Relaxed structures: I-42d ZnCN2(110) on P63/mmc GaSe(0001)

3 cells of ZnCN2(110) on 8 of GaSe(0001), with [1-1-1] along [1-100]; the film is strained by +0.6% and −3.2% in the plane and +0.6% along its normal. The learned potential PET-MAD placed the film on the substrate, for up to three pairs of terminations. DFT then relaxed up to 6 Å on each side of the interface, with the rest of the substrate held and the rest of the film rigid, and the same atoms of each slab alone.

The interface (36 C, 48 Ga, 72 N, 48 Se and 36 Zn atoms), relaxed in r2SCAN+rVV10:
240
Lattice="0 6.5082 0 -15.03 0 0 0 0 53.76" pbc="T T F"
Se -11.274 2.173 6.727
Se -7.516 2.173 6.727
Se -3.759 2.173 6.727
Se -0.001 2.173 6.727
Se -13.152 5.427 6.727
Se -9.395 5.427 6.727
Se -5.637 5.427 6.727
Se -1.88 5.427 6.727
Ga -13.153 1.087 7.891
Ga -9.396 1.087 7.891
Ga -5.638 1.087 7.891
Ga -1.881 1.087 7.891
Ga -11.275 4.341 7.891
Ga -7.517 4.341 7.891
Ga -3.76 4.341 7.891
Ga -0.002 4.341 7.891
Ga -13.15 1.084 10.332
Ga -9.393 1.084 10.332
Ga -5.635 1.084 10.332
Ga -1.878 1.084 10.332
Ga -11.271 4.339 10.332
Ga -7.514 4.339 10.332
Ga -3.756 4.339 10.332
Ga 0.001 4.339 10.332
Se -11.273 2.169 11.493
Se -7.515 2.169 11.493
Se -3.758 2.169 11.493
Se 0 2.169 11.493
Se -13.151 5.423 11.493
Se -9.394 5.423 11.493
Se -5.636 5.423 11.493
Se -1.879 5.423 11.493
Se -13.151 1.085 14.752
Se -9.394 1.085 14.752
Se -5.636 1.085 14.752
Se -1.879 1.085 14.752
Se -11.273 4.339 14.752
Se -7.515 4.339 14.752
Se -3.758 4.339 14.752
Se 0 4.339 14.752
Ga -11.273 2.169 15.912
Ga -7.515 2.169 15.912
Ga -3.758 2.169 15.912
Ga 0 2.169 15.912
Ga -13.151 5.423 15.912
Ga -9.394 5.423 15.912
Ga -5.636 5.423 15.912
Ga -1.879 5.423 15.912
Ga -11.273 2.169 18.345
Ga -7.515 2.169 18.345
Ga -3.758 2.169 18.345
Ga 0 2.169 18.345
Ga -13.151 5.423 18.345
Ga -9.394 5.423 18.345
Ga -5.636 5.423 18.345
Ga -1.879 5.423 18.345
Se -13.151 1.085 19.505
Se -9.394 1.085 19.505
Se -5.636 1.085 19.505
Se -1.879 1.085 19.505
Se -11.273 4.339 19.505
Se -7.515 4.339 19.505
Se -3.758 4.339 19.505
Se 0 4.339 19.505
Se -11.273 2.169 22.764
Se -7.515 2.169 22.764
Se -3.758 2.169 22.764
Se 0 2.169 22.764
Se -13.151 5.423 22.764
Se -9.394 5.423 22.764
Se -5.636 5.423 22.764
Se -1.879 5.423 22.764
Ga -13.147 1.089 23.922
Ga -9.4 1.087 23.936
Ga -5.637 1.081 23.931
Ga -1.873 1.082 23.909
Ga -11.273 4.337 23.918
Ga -7.51 4.339 23.914
Ga -3.761 4.341 23.929
Ga -0.003 4.339 23.933
Ga -1.875 1.081 26.328
Ga -11.278 4.344 26.346
Ga -7.525 4.329 26.338
Ga -13.151 1.097 26.355
Ga -9.402 1.087 26.383
Ga -5.639 1.086 26.374
Ga -3.759 4.335 26.37
Ga -0.007 4.35 26.374
Se -11.284 2.194 27.544
Se -7.522 2.179 27.515
Se -3.733 2.154 27.494
Se -0.004 2.163 27.506
Se -13.149 5.439 27.496
Se -9.387 5.405 27.498
Se -5.656 5.41 27.536
Se -1.893 5.439 27.519
N -14.986 4.63 30.22
N -10.069 0.426 30.267
N -5.141 2.666 30.285
C -0.839 3.856 30.407
C -5.907 1.767 30.453
N -1.75 3.002 30.531
C -10.869 6.072 30.46
N -6.731 0.835 30.572
N -11.716 5.162 30.594
Zn -6.011 5.586 30.804
Zn -1.005 1.291 30.937
N -9.133 3.137 30.917
Zn -11.023 3.403 30.861
N -4.121 5.326 30.911
N -14.159 0.936 30.952
Zn -8.549 1.184 31.114
Zn -3.56 3.368 31.083
Zn -13.549 5.496 31.106
C -13.28 1.693 31.337
C -8.269 3.903 31.314
C -3.248 6.065 31.331
N -2.331 0.213 31.8
N -12.365 2.37 31.775
N -7.364 4.591 31.76
N -3.567 3.107 33.128
N -13.582 5.252 33.146
N -8.577 0.942 33.151
C -4.704 2.925 33.54
C -9.712 0.747 33.56
C -14.719 5.073 33.56
Zn -6.992 4.435 33.743
Zn -1.974 0.071 33.784
Zn -11.996 2.243 33.765
N -10.872 0.604 33.92
N -5.865 2.793 33.901
N -0.847 4.943 33.928
N -0.884 1.696 34.031
N -10.901 3.855 34.044
N -5.896 6.043 34.047
Zn -6.976 1.221 34.239
Zn -1.977 3.376 34.237
Zn -11.985 5.538 34.238
C -14.755 1.788 34.417
C -9.741 3.953 34.42
C -4.737 6.128 34.426
N -13.614 1.921 34.834
N -8.597 4.096 34.831
N -3.593 6.256 34.841
N -7.341 1.342 36.216
N -2.331 3.511 36.216
N -12.351 5.68 36.216
C -8.162 0.552 36.659
C -3.152 2.721 36.659
C -13.171 4.891 36.659
Zn -13.409 2.149 36.841
Zn -8.399 4.318 36.841
Zn -3.389 6.488 36.841
N -11.459 1.898 37.076
N -3.945 1.898 37.077
N -13.965 4.067 37.077
N -6.449 4.068 37.076
N -8.955 6.237 37.077
N -1.439 6.237 37.076
Zn -5.894 2.148 37.316
Zn -0.884 4.318 37.316
Zn -10.904 6.487 37.316
C -0.645 0.552 37.5
C -10.665 2.721 37.5
C -5.655 4.891 37.5
N -14.855 1.342 37.944
N -9.845 3.511 37.944
N -4.835 5.681 37.944
N -6.087 1.925 39.317
N -1.077 4.094 39.317
N -11.097 6.264 39.317
C -7.223 1.831 39.754
C -2.213 4.001 39.754
C -12.233 6.17 39.754
Zn -14.502 1.251 39.933
Zn -9.492 3.42 39.933
Zn -4.482 5.59 39.933
N -3.354 0.684 40.175
N -8.365 1.768 40.167
N -13.374 2.853 40.175
N -3.355 3.938 40.167
N -8.364 5.023 40.175
N -13.375 6.107 40.167
Zn -9.491 0.167 40.409
Zn -4.481 2.337 40.409
Zn -14.5 4.506 40.409
C -2.213 0.748 40.586
C -12.233 2.917 40.586
C -7.223 5.087 40.586
N -1.077 0.839 41.024
N -11.097 3.009 41.024
N -6.087 5.178 41.024
N -9.818 0.215 42.398
N -4.808 2.385 42.398
N -14.828 4.554 42.398
C -5.707 1.679 42.822
C -0.697 3.848 42.822
C -10.717 6.018 42.822
Zn -0.952 1.163 43.005
Zn -10.972 3.333 43.005
Zn -5.962 5.502 43.005
N -6.574 0.914 43.216
N -1.564 3.084 43.216
N -11.584 5.253 43.216
N -14.068 0.949 43.342
N -9.058 3.118 43.342
N -4.048 5.287 43.342
Zn -8.506 1.204 43.461
Zn -3.496 3.373 43.461
Zn -13.516 5.543 43.461
C -13.173 1.689 43.72
C -8.163 3.858 43.72
C -3.153 6.028 43.72
N -2.223 0.191 44.131
N -12.243 2.36 44.131
N -7.233 4.529 44.131
N -8.602 0.822 45.443
N -3.592 2.992 45.443
N -13.612 5.161 45.443
C -9.715 0.63 45.899
C -4.705 2.8 45.899
C -14.725 4.969 45.899
Zn -1.96 0.011 46.185
Zn -6.867 1.042 46.222
Zn -11.98 2.18 46.185
Zn -1.858 3.212 46.222
Zn -6.97 4.35 46.185
Zn -11.878 5.381 46.222
N -10.865 0.498 46.279
N -5.855 2.667 46.279
N -0.845 4.837 46.279
N -0.991 1.597 46.694
N -11.011 3.766 46.694
N -6.001 5.936 46.694
C -14.781 1.653 46.851
C -9.771 3.822 46.851
C -4.761 5.992 46.851
N -13.607 1.697 47.029
N -8.597 3.867 47.029
N -3.587 6.036 47.029

The strained slab of I-42d ZnCN2(110) alone (36 C, 72 N and 36 Zn atoms), relaxed in r2SCAN+rVV10:
144
Lattice="0 6.5082 0 -15.03 0 0 0 0 30.24" pbc="T T F"
N -9.984 0.4 6.653
N -4.973 2.569 6.653
N -14.994 4.738 6.653
C -5.826 1.775 6.894
C -0.816 3.945 6.894
C -10.836 6.114 6.894
N -6.715 0.913 7.099
N -1.705 3.082 7.099
N -11.725 5.252 7.099
N -14.171 1.017 7.517
Zn -1.016 1.376 7.55
N -9.161 3.186 7.517
Zn -11.036 3.545 7.55
N -4.151 5.356 7.517
Zn -6.026 5.714 7.55
Zn -8.555 1.241 7.571
Zn -3.545 3.41 7.571
Zn -13.565 5.58 7.571
C -13.277 1.753 7.902
C -8.267 3.922 7.902
C -3.257 6.092 7.902
N -2.326 0.234 8.348
N -12.346 2.404 8.348
N -7.336 4.573 8.348
N -8.581 0.929 9.638
N -3.571 3.098 9.638
N -13.591 5.268 9.638
C -9.709 0.738 10.066
C -4.699 2.907 10.066
C -14.719 5.076 10.066
Zn -1.97 0.061 10.323
Zn -11.99 2.231 10.323
Zn -6.98 4.4 10.323
N -10.861 0.599 10.455
N -5.851 2.768 10.455
N -0.842 4.938 10.455
N -0.894 1.696 10.573
N -10.914 3.865 10.573
N -5.904 6.035 10.573
Zn -6.995 1.211 10.747
Zn -1.985 3.38 10.747
Zn -12.005 5.55 10.747
C -14.764 1.787 10.952
C -9.754 3.957 10.952
C -4.744 6.126 10.952
N -13.621 1.916 11.367
N -8.611 4.086 11.367
N -3.602 6.255 11.367
N -7.363 1.351 12.735
N -2.353 3.52 12.735
N -12.373 5.69 12.735
C -8.184 0.561 13.179
C -3.174 2.731 13.179
C -13.194 4.9 13.179
Zn -13.431 2.159 13.36
Zn -8.421 4.328 13.36
Zn -3.411 6.497 13.36
N -11.481 1.908 13.596
N -3.968 1.907 13.597
N -13.988 4.077 13.597
N -6.471 4.077 13.596
N -8.977 6.246 13.597
N -1.461 6.247 13.596
Zn -5.916 2.158 13.835
Zn -0.906 4.327 13.835
Zn -10.926 6.497 13.835
C -0.667 0.561 14.02
C -10.687 2.731 14.02
C -5.677 4.9 14.02
N -14.877 1.351 14.464
N -9.867 3.521 14.464
N -4.857 5.69 14.464
N -6.109 1.934 15.836
N -1.099 4.104 15.836
N -11.119 6.273 15.836
C -7.245 1.841 16.273
C -2.235 4.01 16.273
C -12.255 6.179 16.273
Zn -14.524 1.26 16.453
Zn -9.514 3.43 16.453
Zn -4.504 5.599 16.453
N -3.377 0.693 16.694
N -8.387 1.778 16.686
N -13.396 2.863 16.694
N -3.377 3.947 16.686
N -8.386 5.032 16.694
N -13.397 6.117 16.686
Zn -9.513 0.177 16.929
Zn -4.503 2.346 16.929
Zn -14.523 4.516 16.929
C -2.235 0.757 17.106
C -12.255 2.927 17.106
C -7.245 5.096 17.106
N -1.099 0.849 17.544
N -11.119 3.018 17.544
N -6.109 5.188 17.544
N -9.84 0.225 18.918
N -4.83 2.394 18.918
N -14.85 4.564 18.918
C -5.729 1.688 19.342
C -0.719 3.858 19.342
C -10.739 6.027 19.342
Zn -0.975 1.173 19.525
Zn -10.995 3.342 19.525
Zn -5.985 5.512 19.525
N -6.596 0.924 19.735
N -1.586 3.093 19.735
N -11.606 5.263 19.735
N -14.091 0.958 19.862
N -9.081 3.127 19.862
N -4.071 5.297 19.862
Zn -8.528 1.213 19.98
Zn -3.518 3.383 19.98
Zn -13.538 5.552 19.98
C -13.195 1.699 20.24
C -8.185 3.868 20.24
C -3.175 6.037 20.24
N -2.245 0.2 20.651
N -12.265 2.369 20.651
N -7.255 4.539 20.651
N -8.624 0.832 21.962
N -3.614 3.001 21.962
N -13.634 5.171 21.962
C -9.737 0.64 22.419
C -4.727 2.809 22.419
C -14.747 4.979 22.419
Zn -1.982 0.02 22.704
Zn -6.89 1.052 22.741
Zn -12.002 2.19 22.704
Zn -1.88 3.221 22.741
Zn -6.992 4.359 22.704
Zn -11.9 5.391 22.741
N -10.887 0.508 22.799
N -5.877 2.677 22.799
N -0.867 4.846 22.799
N -1.013 1.606 23.213
N -11.033 3.776 23.213
N -6.023 5.945 23.213
C -14.803 1.662 23.371
C -9.793 3.832 23.371
C -4.783 6.001 23.371
N -13.629 1.707 23.549
N -8.619 3.876 23.549
N -3.609 6.046 23.549
